Relaxed structures: I4/mmm In(001) on R-3 Mo3Te4(10-11)

9 cells of In(001) on 2 of Mo3Te4(10-11), with [010] along [10-1-2]; the film is strained by +3.6% and −0.8% in the plane and −2.6% along its normal. The learned potential PET-MAD placed the film on the substrate, for up to three pairs of terminations. DFT then relaxed up to 6 Å on each side of the interface, with the rest of the substrate held and the rest of the film rigid, and the same atoms of each slab alone.

The interface (In45Mo24Te32), relaxed in r2SCAN+rVV10:
101
Lattice="6.804 7.1072 0 -7.424 7.1072 0 0 0 38.4" pbc="T T F"
Te 1.166 3.732 7.316
Te 0.857 10.839 7.316
Te -2.287 5.024 7.992
Te -2.597 12.132 7.992
Te -5.303 7.386 8.288
Te 1.811 7.386 8.288
Mo -3.949 9.795 8.322
Mo 3.165 9.795 8.322
Te -1.713 8.436 9.156
Te 5.401 8.436 9.156
Mo -4.618 4.835 9.471
Mo 2.496 4.835 9.471
Mo 1.144 2.504 9.762
Mo 0.835 9.611 9.762
Mo -2.385 3.69 10.384
Mo -2.696 10.797 10.384
Mo -4.072 8.406 10.632
Mo 3.042 8.406 10.632
Te 0.175 4.846 10.929
Te -0.135 11.954 10.929
Te -3.387 5.874 11.775
Te 3.727 5.874 11.775
Mo 2.414 3.473 11.882
Mo 2.104 10.58 11.882
Te 1.057 1.104 12.105
Te 0.747 8.211 12.105
Te -2.3 2.337 12.761
Te -2.61 9.444 12.761
Te 1.37 4.123 14.437
Te 1.06 11.23 14.437
Te -1.984 5.344 15.097
Te 5.116 5.353 15.06
Te 2.153 7.72 15.442
Mo -3.645 10.1 15.354
Mo 3.467 10.098 15.359
Te -4.944 7.726 15.464
Te -1.096 1.679 16.299
Te -1.418 8.775 16.291
Mo 2.817 5.178 16.549
Mo -4.306 5.176 16.55
Mo 1.485 2.808 16.841
Mo 1.155 9.916 16.827
Mo -2.119 4.006 17.519
Mo -2.407 11.136 17.485
Mo 3.388 8.777 17.75
Mo -3.717 8.804 17.791
Te 0.44 5.189 17.877
Te 0.126 12.331 17.863
Te -3.026 6.25 18.842
Te 4.106 6.25 18.838
Mo 2.72 3.895 18.95
Mo 2.363 10.985 18.933
Te 1.095 8.514 19.206
Te 1.388 1.475 19.276
Te -2.102 2.71 20.001
Te -2.273 9.9 19.952
In 0.775 5.074 20.821
In 0.275 12.329 20.841
In -1.043 7.284 21.436
In 2.089 10.051 21.703
In 5.418 6.85 21.765
In 3.448 4.286 21.883
In -3.918 6.409 21.932
In 1.089 1.932 22.286
In -1.246 4.037 22.887
In 2.49 7.652 23.584
In -0.222 9.24 23.723
In 1.446 4.876 24.124
In -6.276 6.409 24.079
In -3.868 9.02 24.144
In -1.928 11.622 24.119
In -1.486 1.448 24.365
In -4.027 4.11 24.383
In -1.703 6.616 24.436
In 0.939 1.731 26.559
In -1.536 4.1 26.559
In 3.207 4.1 26.559
In -4.01 6.469 26.559
In 0.733 6.469 26.559
In 5.475 6.469 26.559
In -1.742 8.838 26.559
In 3.001 8.838 26.559
In 0.526 11.207 26.559
In -1.432 1.725 28.857
In -3.907 4.094 28.857
In 0.836 4.094 28.857
In -6.382 6.463 28.857
In -1.639 6.463 28.857
In 3.104 6.463 28.857
In -4.114 8.832 28.857
In 0.629 8.832 28.857
In -1.846 11.201 28.857
In 0.939 1.728 31.176
In -1.536 4.098 31.176
In 3.207 4.098 31.176
In -4.01 6.467 31.176
In 0.732 6.467 31.176
In 5.475 6.467 31.176
In -1.742 8.836 31.176
In 3 8.836 31.176
In 0.526 11.205 31.176

The strained slab of I4/mmm In(001) alone (In45), relaxed in r2SCAN+rVV10:
45
Lattice="6.804 7.1072 0 -7.424 7.1072 0 0 0 22.4" pbc="T T F"
In 0.987 1.889 6.401
In -1.484 4.251 6.405
In 3.257 4.261 6.411
In -3.948 6.62 6.405
In 0.786 6.624 6.395
In 5.517 6.632 6.408
In -1.697 9.001 6.407
In 3.05 8.998 6.41
In 0.585 11.356 6.397
In -1.38 1.881 8.831
In -3.857 4.257 8.831
In 0.882 4.254 8.824
In -6.331 6.616 8.815
In -1.582 6.622 8.824
In 3.148 6.626 8.831
In -4.07 8.988 8.828
In 0.678 8.991 8.823
In -1.793 11.358 8.826
In 0.987 1.881 11.209
In -1.488 4.25 11.209
In 3.255 4.25 11.209
In -3.963 6.62 11.209
In 0.78 6.62 11.209
In 5.523 6.619 11.209
In -1.695 8.989 11.209
In 3.048 8.989 11.209
In 0.573 11.358 11.209
In -1.385 1.875 13.508
In -3.86 4.244 13.508
In 0.883 4.244 13.508
In -6.334 6.613 13.508
In -1.591 6.613 13.508
In 3.151 6.613 13.508
In -4.066 8.982 13.508
In 0.676 8.982 13.508
In -1.798 11.351 13.508
In 0.987 1.879 15.827
In -1.488 4.248 15.827
In 3.255 4.248 15.827
In -3.963 6.617 15.827
In 0.78 6.617 15.827
In 5.523 6.617 15.827
In -1.695 8.986 15.827
In 3.048 8.986 15.827
In 0.573 11.355 15.827
